Relaxed structures from a DFT study of trimethyl(pyrrolidino)silane adsorbed on bare Cu(111)

They can include metastable forms and reference structures, such as a clean host or a free molecule. Learned potentials proposed many of the starting structures, and made any amorphous part.

A slab (C7Cu108H17NSi), relaxed in r2SCAN+rVV10 with the first 54 atoms held:
134
Lattice="13.0813 0 0 -6.5407 11.3288 0 0 0 30" pbc="T T F"
Cu 2.907 0 5
Cu 7.267 0 5
Cu 11.628 0 5
Cu 0.727 1.259 5
Cu 5.087 1.259 5
Cu 9.448 1.259 5
Cu -1.454 2.518 5
Cu 2.907 2.518 5
Cu 7.267 2.518 5
Cu 0.727 3.776 5
Cu 5.087 3.776 5
Cu 9.448 3.776 5
Cu -1.454 5.035 5
Cu 2.907 5.035 5
Cu 7.267 5.035 5
Cu -3.634 6.294 5
Cu 0.727 6.294 5
Cu 5.087 6.294 5
Cu -1.454 7.553 5
Cu 2.907 7.553 5
Cu 7.267 7.553 5
Cu -3.634 8.811 5
Cu 0.727 8.811 5
Cu 5.087 8.811 5
Cu -5.814 10.07 5
Cu -1.454 10.07 5
Cu 2.907 10.07 5
Cu 1.454 0 7.056
Cu 5.814 0 7.056
Cu 10.174 0 7.056
Cu -0.727 1.259 7.056
Cu 3.634 1.259 7.056
Cu 7.994 1.259 7.056
Cu 1.454 2.518 7.056
Cu 5.814 2.518 7.056
Cu 10.174 2.518 7.056
Cu -0.727 3.776 7.056
Cu 3.634 3.776 7.056
Cu 7.994 3.776 7.056
Cu -2.907 5.035 7.056
Cu 1.454 5.035 7.056
Cu 5.814 5.035 7.056
Cu -0.727 6.294 7.056
Cu 3.634 6.294 7.056
Cu 7.994 6.294 7.056
Cu -2.907 7.553 7.056
Cu 1.454 7.553 7.056
Cu 5.814 7.553 7.056
Cu -5.087 8.811 7.056
Cu -0.727 8.811 7.056
Cu 3.634 8.811 7.056
Cu -2.907 10.07 7.056
Cu 1.454 10.07 7.056
Cu 5.814 10.07 7.056
Cu 2.176 1.247 9.096
Cu 6.533 1.245 9.098
Cu 10.89 1.245 9.088
Cu -0.005 2.503 9.09
Cu 4.355 2.505 9.098
Cu 8.715 2.503 9.091
Cu -2.178 3.784 9.143
Cu 2.175 3.766 9.093
Cu 6.533 3.761 9.098
Cu -0.032 5.022 9.143
Cu 4.357 5.022 9.098
Cu 8.711 5.023 9.094
Cu -2.178 6.26 9.142
Cu 2.174 6.279 9.093
Cu 6.532 6.281 9.098
Cu -0.006 7.542 9.091
Cu 4.354 7.538 9.099
Cu 8.715 7.54 9.094
Cu -2.188 8.797 9.092
Cu 2.177 8.796 9.096
Cu 6.533 8.8 9.098
Cu -4.37 10.062 9.096
Cu -0.008 10.058 9.096
Cu 4.351 10.054 9.096
Cu -2.189 11.319 9.096
Cu 2.17 11.311 9.094
Cu 6.532 11.316 9.095
Cu 0.725 1.228 11.128
Cu 5.077 1.24 11.139
Cu 9.431 1.233 11.122
Cu 2.904 2.494 11.138
Cu 7.25 2.494 11.138
Cu 11.625 2.476 11.1
Cu 0.733 3.744 11.112
Cu 5.076 3.756 11.14
Cu 9.413 3.75 11.116
Cu 2.902 5.018 11.132
Cu 7.247 5.014 11.135
Cu 0.731 6.288 11.117
Cu 5.075 6.274 11.14
Cu 9.419 6.278 11.124
Cu -1.46 7.548 11.116
Cu 2.901 7.535 11.139
Cu 7.248 7.537 11.132
Cu -3.647 8.8 11.122
Cu 0.726 8.803 11.124
Cu 5.075 8.791 11.139
Cu -1.465 10.061 11.127
Cu 2.897 10.051 11.14
Cu 7.256 10.05 11.138
Cu -3.643 11.309 11.141
Cu 0.716 11.311 11.139
Cu 5.076 11.299 11.128
Cu -1.476 5.031 11.42
H 0.483 4.061 13.17
H 11.704 1.98 13.341
H 9.911 3.601 13.354
H -3.798 7.015 13.43
H -1.015 8.204 13.376
N -1.434 4.8 13.77
C 10.677 3.707 14.133
C -0.067 4.279 14.104
H 0.353 7.382 14.123
C 11.512 2.454 14.318
C -0.685 7.682 14.283
C -3.598 6.723 14.469
H 0.53 5.029 14.63
H 8.791 5.916 14.72
Si -1.813 6.269 14.727
H 0.577 2.307 14.76
H 11.019 1.71 14.944
C -0.263 2.991 14.891
H 10.151 3.945 15.066
H -3.851 7.587 15.092
H -0.699 8.419 15.092
H -0.373 3.203 15.958
C -1.536 5.884 16.544
H -0.488 5.666 16.763
H -2.137 5.049 16.908
H -1.812 6.762 17.133

A slab (C7Cu108H17NSi), relaxed in r2SCAN+rVV10 with the first 54 atoms held:
134
Lattice="13.0813 0 0 -6.5407 11.3288 0 0 0 30" pbc="T T F"
Cu 2.907 0 5
Cu 7.267 0 5
Cu 11.628 0 5
Cu 0.727 1.259 5
Cu 5.087 1.259 5
Cu 9.448 1.259 5
Cu -1.454 2.518 5
Cu 2.907 2.518 5
Cu 7.267 2.518 5
Cu 0.727 3.776 5
Cu 5.087 3.776 5
Cu 9.448 3.776 5
Cu -1.454 5.035 5
Cu 2.907 5.035 5
Cu 7.267 5.035 5
Cu -3.634 6.294 5
Cu 0.727 6.294 5
Cu 5.087 6.294 5
Cu -1.454 7.553 5
Cu 2.907 7.553 5
Cu 7.267 7.553 5
Cu -3.634 8.811 5
Cu 0.727 8.811 5
Cu 5.087 8.811 5
Cu -5.814 10.07 5
Cu -1.454 10.07 5
Cu 2.907 10.07 5
Cu 1.454 0 7.056
Cu 5.814 0 7.056
Cu 10.174 0 7.056
Cu -0.727 1.259 7.056
Cu 3.634 1.259 7.056
Cu 7.994 1.259 7.056
Cu 1.454 2.518 7.056
Cu 5.814 2.518 7.056
Cu 10.174 2.518 7.056
Cu -0.727 3.776 7.056
Cu 3.634 3.776 7.056
Cu 7.994 3.776 7.056
Cu -2.907 5.035 7.056
Cu 1.454 5.035 7.056
Cu 5.814 5.035 7.056
Cu -0.727 6.294 7.056
Cu 3.634 6.294 7.056
Cu 7.994 6.294 7.056
Cu -2.907 7.553 7.056
Cu 1.454 7.553 7.056
Cu 5.814 7.553 7.056
Cu -5.087 8.811 7.056
Cu -0.727 8.811 7.056
Cu 3.634 8.811 7.056
Cu -2.907 10.07 7.056
Cu 1.454 10.07 7.056
Cu 5.814 10.07 7.056
Cu 2.176 1.248 9.095
Cu 6.533 1.244 9.098
Cu 10.889 1.244 9.089
Cu -0.005 2.504 9.09
Cu 4.355 2.505 9.099
Cu 8.715 2.502 9.092
Cu -2.177 3.784 9.142
Cu 2.176 3.766 9.092
Cu 6.533 3.761 9.098
Cu -0.03 5.023 9.142
Cu 4.357 5.022 9.098
Cu 8.711 5.02 9.093
Cu -2.178 6.261 9.139
Cu 2.173 6.279 9.096
Cu 6.532 6.281 9.097
Cu -0.005 7.541 9.093
Cu 4.355 7.538 9.098
Cu 8.715 7.54 9.092
Cu -2.189 8.797 9.092
Cu 2.175 8.796 9.097
Cu 6.533 8.798 9.098
Cu -4.37 10.061 9.096
Cu -0.008 10.059 9.095
Cu 4.351 10.054 9.096
Cu -2.188 11.318 9.097
Cu 2.17 11.311 9.095
Cu 6.531 11.315 9.095
Cu 0.725 1.229 11.122
Cu 5.077 1.239 11.139
Cu 9.432 1.231 11.128
Cu 2.903 2.494 11.137
Cu 7.249 2.492 11.136
Cu 11.623 2.476 11.102
Cu 0.736 3.747 11.113
Cu 9.415 3.748 11.116
Cu 5.076 3.756 11.14
Cu 2.902 5.016 11.134
Cu 7.247 5.015 11.135
Cu 0.73 6.288 11.125
Cu 5.076 6.274 11.14
Cu 9.418 6.276 11.116
Cu -1.46 7.548 11.113
Cu 2.903 7.536 11.135
Cu 7.25 7.534 11.135
Cu -3.651 8.798 11.12
Cu 0.72 8.803 11.127
Cu 5.076 8.791 11.139
Cu 7.255 10.05 11.138
Cu -1.463 10.059 11.13
Cu 2.897 10.05 11.141
Cu -3.643 11.309 11.138
Cu 0.716 11.31 11.141
Cu 5.074 11.299 11.13
Cu -1.458 5.032 11.411
H 9.835 3.736 13.182
H 0.418 3.882 13.349
H -1.082 1.99 13.362
H -2.453 8.085 13.401
H 0.511 7.298 13.452
N -1.482 4.788 13.788
C -0.347 3.866 14.139
C 10.335 4.05 14.117
H -3.672 7.017 14.092
C -0.969 2.495 14.335
C -2.71 7.497 14.291
C 0.326 7.045 14.503
H 9.621 4.692 14.639
Si -1.36 6.298 14.746
H 10.021 2.002 14.785
H 1.136 6.391 14.832
C 10.739 2.815 14.91
H -0.359 1.845 14.964
H 0.15 4.189 15.062
H 0.398 7.977 15.071
H -2.856 8.207 15.111
H 10.815 3.048 15.976
C -1.576 5.87 16.561
H -2.574 5.481 16.778
H -0.845 5.144 16.923
H -1.449 6.779 17.155

A slab (C7Cu108H17NSi), relaxed in r2SCAN+rVV10 with the first 54 atoms held:
134
Lattice="13.0813 0 0 -6.5407 11.3288 0 0 0 30" pbc="T T F"
Cu 2.907 0 5
Cu 7.267 0 5
Cu 11.628 0 5
Cu 0.727 1.259 5
Cu 5.087 1.259 5
Cu 9.448 1.259 5
Cu -1.454 2.518 5
Cu 2.907 2.518 5
Cu 7.267 2.518 5
Cu 0.727 3.776 5
Cu 5.087 3.776 5
Cu 9.448 3.776 5
Cu -1.454 5.035 5
Cu 2.907 5.035 5
Cu 7.267 5.035 5
Cu -3.634 6.294 5
Cu 0.727 6.294 5
Cu 5.087 6.294 5
Cu -1.454 7.553 5
Cu 2.907 7.553 5
Cu 7.267 7.553 5
Cu -3.634 8.811 5
Cu 0.727 8.811 5
Cu 5.087 8.811 5
Cu -5.814 10.07 5
Cu -1.454 10.07 5
Cu 2.907 10.07 5
Cu 1.454 0 7.056
Cu 5.814 0 7.056
Cu 10.174 0 7.056
Cu -0.727 1.259 7.056
Cu 3.634 1.259 7.056
Cu 7.994 1.259 7.056
Cu 1.454 2.518 7.056
Cu 5.814 2.518 7.056
Cu 10.174 2.518 7.056
Cu -0.727 3.776 7.056
Cu 3.634 3.776 7.056
Cu 7.994 3.776 7.056
Cu -2.907 5.035 7.056
Cu 1.454 5.035 7.056
Cu 5.814 5.035 7.056
Cu -0.727 6.294 7.056
Cu 3.634 6.294 7.056
Cu 7.994 6.294 7.056
Cu -2.907 7.553 7.056
Cu 1.454 7.553 7.056
Cu 5.814 7.553 7.056
Cu -5.087 8.811 7.056
Cu -0.727 8.811 7.056
Cu 3.634 8.811 7.056
Cu -2.907 10.07 7.056
Cu 1.454 10.07 7.056
Cu 5.814 10.07 7.056
Cu 2.172 1.245 9.105
Cu 6.535 1.245 9.1
Cu 10.895 1.241 9.105
Cu -0.004 2.503 9.103
Cu 4.356 2.504 9.098
Cu 8.713 2.505 9.098
Cu 2.175 3.763 9.099
Cu 6.533 3.763 9.1
Cu 10.892 3.767 9.094
Cu -0.008 5.024 9.097
Cu 4.353 5.021 9.1
Cu 8.712 5.024 9.099
Cu -2.189 6.284 9.099
Cu 2.173 6.28 9.099
Cu 6.531 6.28 9.099
Cu -0.007 7.539 9.1
Cu 4.35 7.536 9.097
Cu 8.713 7.54 9.099
Cu -2.186 8.799 9.1
Cu 2.173 8.796 9.098
Cu 6.531 8.797 9.096
Cu -4.366 10.057 9.097
Cu -0.006 10.056 9.1
Cu 4.355 10.058 9.105
Cu -2.184 11.316 9.098
Cu 2.172 11.313 9.1
Cu 6.532 11.319 9.111
Cu 5.077 1.238 11.14
Cu 9.428 1.24 11.131
Cu 2.905 2.503 11.134
Cu 7.252 2.498 11.139
Cu 11.61 2.508 11.119
Cu 0.72 3.767 11.128
Cu 5.077 3.757 11.141
Cu 9.432 3.761 11.133
Cu -1.466 5.02 11.134
Cu 2.897 5.018 11.141
Cu 7.255 5.016 11.139
Cu 0.718 6.278 11.14
Cu 5.075 6.272 11.141
Cu 9.436 6.274 11.14
Cu -1.463 7.533 11.139
Cu 2.896 7.532 11.141
Cu 7.257 7.527 11.138
Cu -3.641 8.787 11.139
Cu 0.716 8.79 11.14
Cu 5.075 8.78 11.13
Cu -1.462 10.049 11.141
Cu 2.89 10.046 11.137
Cu 7.263 10.037 11.122
Cu -3.636 11.303 11.132
Cu 0.714 11.308 11.14
Cu 0.72 1.245 11.156
Cu 5.072 11.307 11.16
H 0.773 1.465 13.187
H 5.069 11.286 13.235
H 9.717 2.363 13.609
H -0.714 4.149 13.633
H 6.558 9.561 13.693
H -4.547 10.884 13.822
C 0.71 1.256 14.302
C 5.361 11.27 14.331
C 6.523 10.283 14.516
C -5.297 11.175 14.565
N -0.662 1.225 14.722
C 9.739 2.403 14.704
C -0.802 4.148 14.726
H 1.28 2.056 14.778
H 4.451 11.003 14.871
H 9.134 3.262 15.009
H -1.41 5.014 15.003
H 9.243 1.503 15.076
H 0.198 4.303 15.137
Si 11.487 2.571 15.331
H 6.406 9.716 15.441
H -4.827 11.13 15.548
C 11.489 2.543 17.2
H 11.051 1.618 17.581
H -0.576 2.616 17.594
H 10.912 3.377 17.609

A slab (C7Cu108H17NSi), relaxed in r2SCAN+rVV10 with the first 54 atoms held:
134
Lattice="13.0813 0 0 -6.5407 11.3288 0 0 0 30" pbc="T T F"
Cu 2.907 0 5
Cu 7.267 0 5
Cu 11.628 0 5
Cu 0.727 1.259 5
Cu 5.087 1.259 5
Cu 9.448 1.259 5
Cu -1.454 2.518 5
Cu 2.907 2.518 5
Cu 7.267 2.518 5
Cu 0.727 3.776 5
Cu 5.087 3.776 5
Cu 9.448 3.776 5
Cu -1.454 5.035 5
Cu 2.907 5.035 5
Cu 7.267 5.035 5
Cu -3.634 6.294 5
Cu 0.727 6.294 5
Cu 5.087 6.294 5
Cu -1.454 7.553 5
Cu 2.907 7.553 5
Cu 7.267 7.553 5
Cu -3.634 8.811 5
Cu 0.727 8.811 5
Cu 5.087 8.811 5
Cu -5.814 10.07 5
Cu -1.454 10.07 5
Cu 2.907 10.07 5
Cu 1.454 0 7.056
Cu 5.814 0 7.056
Cu 10.174 0 7.056
Cu -0.727 1.259 7.056
Cu 3.634 1.259 7.056
Cu 7.994 1.259 7.056
Cu 1.454 2.518 7.056
Cu 5.814 2.518 7.056
Cu 10.174 2.518 7.056
Cu -0.727 3.776 7.056
Cu 3.634 3.776 7.056
Cu 7.994 3.776 7.056
Cu -2.907 5.035 7.056
Cu 1.454 5.035 7.056
Cu 5.814 5.035 7.056
Cu -0.727 6.294 7.056
Cu 3.634 6.294 7.056
Cu 7.994 6.294 7.056
Cu -2.907 7.553 7.056
Cu 1.454 7.553 7.056
Cu 5.814 7.553 7.056
Cu -5.087 8.811 7.056
Cu -0.727 8.811 7.056
Cu 3.634 8.811 7.056
Cu -2.907 10.07 7.056
Cu 1.454 10.07 7.056
Cu 5.814 10.07 7.056
Cu 2.172 1.242 9.097
Cu 6.534 1.246 9.103
Cu 10.895 1.246 9.098
Cu -0.005 2.503 9.098
Cu 4.353 2.502 9.097
Cu 8.709 2.504 9.107
Cu 2.174 3.763 9.1
Cu 6.538 3.764 9.11
Cu 10.897 3.763 9.096
Cu -0.005 5.023 9.098
Cu 4.352 5.024 9.097
Cu 8.711 5.024 9.105
Cu -2.186 6.281 9.097
Cu 2.172 6.283 9.099
Cu 6.535 6.279 9.105
Cu -0.008 7.54 9.1
Cu 4.352 7.543 9.098
Cu 8.712 7.541 9.099
Cu -2.189 8.797 9.1
Cu 2.171 8.8 9.1
Cu 6.532 8.799 9.099
Cu -4.369 10.056 9.1
Cu -0.01 10.055 9.098
Cu 4.352 10.058 9.101
Cu -2.189 11.311 9.097
Cu 2.172 11.315 9.1
Cu 6.533 11.315 9.1
Cu 0.716 1.237 11.139
Cu 5.068 1.231 11.131
Cu 9.443 1.233 11.134
Cu 2.89 2.492 11.13
Cu 11.622 2.496 11.136
Cu 0.714 3.756 11.137
Cu 5.067 3.756 11.12
Cu 9.448 3.758 11.123
Cu -1.46 5.018 11.135
Cu 2.89 5.02 11.134
Cu 0.714 6.276 11.139
Cu 5.073 6.281 11.13
Cu 9.443 6.284 11.13
Cu -1.463 7.535 11.141
Cu 2.894 7.536 11.139
Cu 7.257 7.539 11.139
Cu -3.644 8.793 11.142
Cu 0.715 8.79 11.14
Cu 5.076 8.793 11.141
Cu -1.466 10.049 11.14
Cu 2.896 10.049 11.141
Cu 7.256 10.05 11.14
Cu -3.646 11.306 11.141
Cu 0.716 11.3 11.134
Cu 5.078 11.307 11.141
Cu 7.251 2.491 11.158
Cu 7.256 5.019 11.163
H 7.017 2.33 13.271
H 7.373 4.935 13.303
H 9.619 4.381 13.565
H 9.319 2.022 13.732
H 3.728 3.157 13.75
H 3.966 4.908 13.696
C 7.268 2.436 14.369
C 3.801 4.058 14.368
C 9.028 4.094 14.445
C 7.618 4.704 14.382
C 8.786 2.571 14.515
H 6.84 1.563 14.863
N 6.745 3.674 14.885
H 2.831 4.206 14.853
H 7.508 5.643 14.926
H 9.567 4.45 15.323
H 9.105 2.169 15.478
Si 5.184 3.908 15.62
H 5.388 6.362 15.969
H 4.714 1.516 16.113
C 5.274 5.486 16.611
C 4.851 2.425 16.702
H 4.35 5.623 17.178
H 3.93 2.579 17.271
H 6.104 5.473 17.321
H 5.661 2.252 17.413

A slab (C7Cu108H17NSi), relaxed in rev-vdW-DF2 with the first 54 atoms held:
134
Lattice="13.2553 0 0 -6.6277 11.4794 0 0 0 30.399" pbc="T T F"
Cu 2.946 0 5.066
Cu 7.364 0 5.066
Cu 11.783 0 5.066
Cu 0.737 1.276 5.066
Cu 5.155 1.276 5.066
Cu 9.574 1.276 5.066
Cu -1.473 2.551 5.066
Cu 2.946 2.551 5.066
Cu 7.364 2.551 5.066
Cu 0.737 3.826 5.066
Cu 5.155 3.826 5.066
Cu 9.574 3.826 5.066
Cu -1.473 5.102 5.066
Cu 2.946 5.102 5.066
Cu 7.364 5.102 5.066
Cu -3.682 6.378 5.066
Cu 0.737 6.378 5.066
Cu 5.155 6.378 5.066
Cu -1.473 7.654 5.066
Cu 2.946 7.654 5.066
Cu 7.364 7.654 5.066
Cu -3.682 8.928 5.066
Cu 0.737 8.928 5.066
Cu 5.155 8.928 5.066
Cu -5.891 10.204 5.066
Cu -1.473 10.204 5.066
Cu 2.946 10.204 5.066
Cu 1.473 0 7.15
Cu 5.891 0 7.15
Cu 10.309 0 7.15
Cu -0.737 1.276 7.15
Cu 3.682 1.276 7.15
Cu 8.1 1.276 7.15
Cu 1.473 2.551 7.15
Cu 5.891 2.551 7.15
Cu 10.309 2.551 7.15
Cu -0.737 3.826 7.15
Cu 3.682 3.826 7.15
Cu 8.1 3.826 7.15
Cu -2.946 5.102 7.15
Cu 1.473 5.102 7.15
Cu 5.891 5.102 7.15
Cu -0.737 6.378 7.15
Cu 3.682 6.378 7.15
Cu 8.1 6.378 7.15
Cu -2.946 7.654 7.15
Cu 1.473 7.654 7.15
Cu 5.891 7.654 7.15
Cu -5.155 8.928 7.15
Cu -0.737 8.928 7.15
Cu 3.682 8.928 7.15
Cu -2.946 10.204 7.15
Cu 1.473 10.204 7.15
Cu 5.891 10.204 7.15
Cu 2.202 1.259 9.216
Cu 6.618 1.258 9.218
Cu 11.033 1.257 9.207
Cu -0.007 2.532 9.21
Cu 4.41 2.534 9.218
Cu 8.828 2.532 9.211
Cu 2.201 3.811 9.213
Cu 6.618 3.807 9.218
Cu 4.411 5.084 9.218
Cu 8.824 5.085 9.213
Cu 2.2 6.358 9.213
Cu 6.617 6.36 9.217
Cu -0.008 7.636 9.21
Cu 4.41 7.634 9.218
Cu 8.828 7.636 9.213
Cu -2.22 8.91 9.212
Cu 2.202 8.909 9.216
Cu 6.617 8.912 9.218
Cu -4.43 10.19 9.216
Cu -0.011 10.188 9.215
Cu 4.407 10.184 9.216
Cu -2.221 11.464 9.216
Cu 2.197 11.458 9.215
Cu 6.617 11.462 9.215
Cu -2.211 3.829 9.256
Cu -0.032 5.083 9.256
Cu -2.211 6.341 9.251
Cu 11.772 2.507 11.249
Cu 0.728 1.239 11.279
Cu 5.141 1.248 11.288
Cu 9.553 1.244 11.272
Cu 2.937 2.52 11.288
Cu 7.344 2.521 11.288
Cu 0.736 3.787 11.266
Cu 5.14 3.799 11.289
Cu 9.539 3.795 11.268
Cu 2.935 5.076 11.284
Cu 7.343 5.075 11.287
Cu 5.139 6.35 11.29
Cu 0.734 6.359 11.268
Cu 9.545 6.353 11.272
Cu -1.485 7.637 11.261
Cu 2.935 7.627 11.288
Cu 7.343 7.629 11.283
Cu -3.698 8.906 11.275
Cu 0.728 8.909 11.272
Cu 5.139 8.901 11.289
Cu -1.489 10.183 11.281
Cu 2.931 10.177 11.289
Cu 7.349 10.177 11.289
Cu 5.14 11.444 11.278
Cu -3.696 11.452 11.291
Cu 0.721 11.453 11.289
Cu -1.495 5.089 11.529
H 0.393 3.962 13.398
H 11.629 2.013 13.551
H 9.989 3.784 13.593
H -0.642 8.082 13.586
H -3.616 7.176 13.674
N -1.447 4.834 14.081
C 10.753 3.81 14.394
C -0.121 4.195 14.359
C 11.489 2.484 14.546
H 0.596 7.245 14.544
C -0.434 7.634 14.573
C -3.443 6.947 14.741
H 0.377 2.144 14.948
H 0.553 4.877 14.902
Si -1.699 6.336 15.031
C -0.408 2.898 15.113
H 9.047 6.22 15.054
H 10.94 1.764 15.17
H 10.222 4.058 15.332
H -3.612 7.879 15.304
H -0.463 8.452 15.313
H -0.482 3.085 16.197
C -1.478 5.935 16.862
H -0.455 5.599 17.088
H -2.176 5.163 17.218
H -1.663 6.843 17.458

A slab (C7Cu108H17NSi), relaxed in vdW-DF2 with the first 54 atoms held:
134
Lattice="13.7917 0 0 -6.8958 11.9439 0 0 0 31.629" pbc="T T F"
Cu 3.065 0 5.271
Cu 7.662 0 5.271
Cu 12.259 0 5.271
Cu 0.766 1.327 5.271
Cu 5.363 1.327 5.271
Cu 9.961 1.327 5.271
Cu -1.533 2.655 5.271
Cu 3.065 2.655 5.271
Cu 7.662 2.655 5.271
Cu 0.767 3.981 5.271
Cu 5.363 3.981 5.271
Cu 9.961 3.981 5.271
Cu -1.533 5.308 5.271
Cu 3.065 5.308 5.271
Cu 7.662 5.308 5.271
Cu -3.831 6.636 5.271
Cu 0.766 6.636 5.271
Cu 5.363 6.636 5.271
Cu -1.533 7.963 5.271
Cu 3.065 7.963 5.271
Cu 7.662 7.963 5.271
Cu -3.831 9.289 5.271
Cu 0.767 9.289 5.271
Cu 5.363 9.289 5.271
Cu -6.13 10.617 5.271
Cu -1.533 10.617 5.271
Cu 3.065 10.617 5.271
Cu 1.533 0 7.439
Cu 6.13 0 7.439
Cu 10.726 0 7.439
Cu -0.766 1.327 7.439
Cu 3.831 1.327 7.439
Cu 8.428 1.327 7.439
Cu 1.533 2.655 7.439
Cu 6.13 2.655 7.439
Cu 10.726 2.655 7.439
Cu -0.766 3.981 7.439
Cu 3.831 3.981 7.439
Cu 8.428 3.981 7.439
Cu -3.065 5.308 7.439
Cu 1.533 5.308 7.439
Cu 6.13 5.308 7.439
Cu -0.767 6.636 7.439
Cu 3.831 6.636 7.439
Cu 8.428 6.636 7.439
Cu -3.065 7.963 7.439
Cu 1.533 7.963 7.439
Cu 6.13 7.963 7.439
Cu -5.363 9.289 7.439
Cu -0.767 9.289 7.439
Cu 3.831 9.289 7.439
Cu -3.065 10.617 7.439
Cu 1.533 10.617 7.439
Cu 6.13 10.617 7.439
Cu 2.285 1.3 9.588
Cu 6.88 1.3 9.59
Cu 11.475 1.297 9.582
Cu -0.013 2.627 9.587
Cu 4.581 2.627 9.59
Cu 9.178 2.626 9.587
Cu 2.284 3.955 9.589
Cu 6.88 3.953 9.59
Cu 11.477 3.959 9.597
Cu -0.022 5.278 9.599
Cu 4.582 5.28 9.59
Cu 9.176 5.281 9.587
Cu -2.314 6.603 9.593
Cu 2.285 6.607 9.586
Cu 6.88 6.608 9.589
Cu -0.014 7.936 9.582
Cu 4.583 7.934 9.59
Cu 9.178 7.936 9.587
Cu -2.316 9.264 9.585
Cu 2.285 9.261 9.588
Cu 6.88 9.263 9.589
Cu -4.615 10.592 9.588
Cu -0.017 10.59 9.588
Cu 4.58 10.587 9.587
Cu -2.315 11.918 9.589
Cu 2.281 11.913 9.587
Cu 6.88 11.917 9.587
Cu 0.747 1.282 11.745
Cu 9.932 1.283 11.74
Cu 12.236 2.605 11.72
Cu 9.928 3.938 11.746
Cu 0.749 6.597 11.731
Cu 9.931 6.596 11.741
Cu -1.556 7.927 11.726
Cu 7.635 7.923 11.747
Cu -3.855 9.252 11.744
Cu 0.746 9.253 11.74
Cu -1.557 10.578 11.747
Cu 5.34 11.897 11.741
Cu 5.34 1.286 11.75
Cu 3.043 2.612 11.752
Cu 7.636 2.612 11.752
Cu 0.749 3.938 11.75
Cu 5.34 3.94 11.751
Cu -1.563 5.273 11.79
Cu 3.043 5.268 11.75
Cu 7.636 5.267 11.751
Cu 5.34 6.594 11.751
Cu 3.042 7.921 11.75
Cu 5.339 9.247 11.75
Cu 3.041 10.575 11.751
Cu 7.638 10.576 11.751
Cu -3.855 11.903 11.752
Cu 0.741 11.903 11.751
H 12.175 2.246 14.258
H 0.341 4.337 14.311
H -0.614 7.965 14.337
H -3.687 7.131 14.453
H 10.523 3.95 14.593
N -1.489 4.976 15.234
C 12.081 2.564 15.303
C -0.121 4.377 15.313
C 11.282 3.883 15.38
C -0.541 7.799 15.416
H 0.468 2.264 15.537
C -3.568 7.062 15.539
H 0.485 7.486 15.633
H 11.599 1.753 15.852
C -0.322 2.947 15.857
H 0.547 4.972 15.943
H 9.472 6.36 15.911
H -0.704 8.762 15.911
Si -1.814 6.533 16.003
H -3.798 8.046 15.96
H 10.758 3.951 16.345
H -0.34 2.958 16.952
C -1.692 6.382 17.895
H -0.691 6.067 18.206
H -2.407 5.653 18.287
H -1.899 7.34 18.381

The free adsorbate (C7H17NSi), relaxed in vdW-DF2:
26
C7H17NSi
Si -0.322 1.227 0.221
C 0.888 2.451 -0.567
H 0.826 2.421 -1.658
H 0.672 3.474 -0.245
H 1.922 2.233 -0.286
C -2.104 1.609 -0.289
H -2.239 1.521 -1.37
H -2.816 0.933 0.194
H -2.376 2.628 0.001
C -0.184 1.37 2.111
H -0.424 2.38 2.458
H -0.868 0.678 2.612
H 0.829 1.137 2.455
C 1.36 -2.424 -0.268
C -0.046 -2.706 -0.842
C -0.869 -1.52 -0.304
N 0.079 -0.375 -0.347
C 1.485 -0.883 -0.363
H 1.402 -2.74 0.778
H 2.158 -2.938 -0.806
H -0.022 -2.675 -1.935
H -0.449 -3.672 -0.535
H -1.754 -1.316 -0.911
H -1.215 -1.743 0.72
H 2.078 -0.484 0.469
H 1.987 -0.588 -1.292
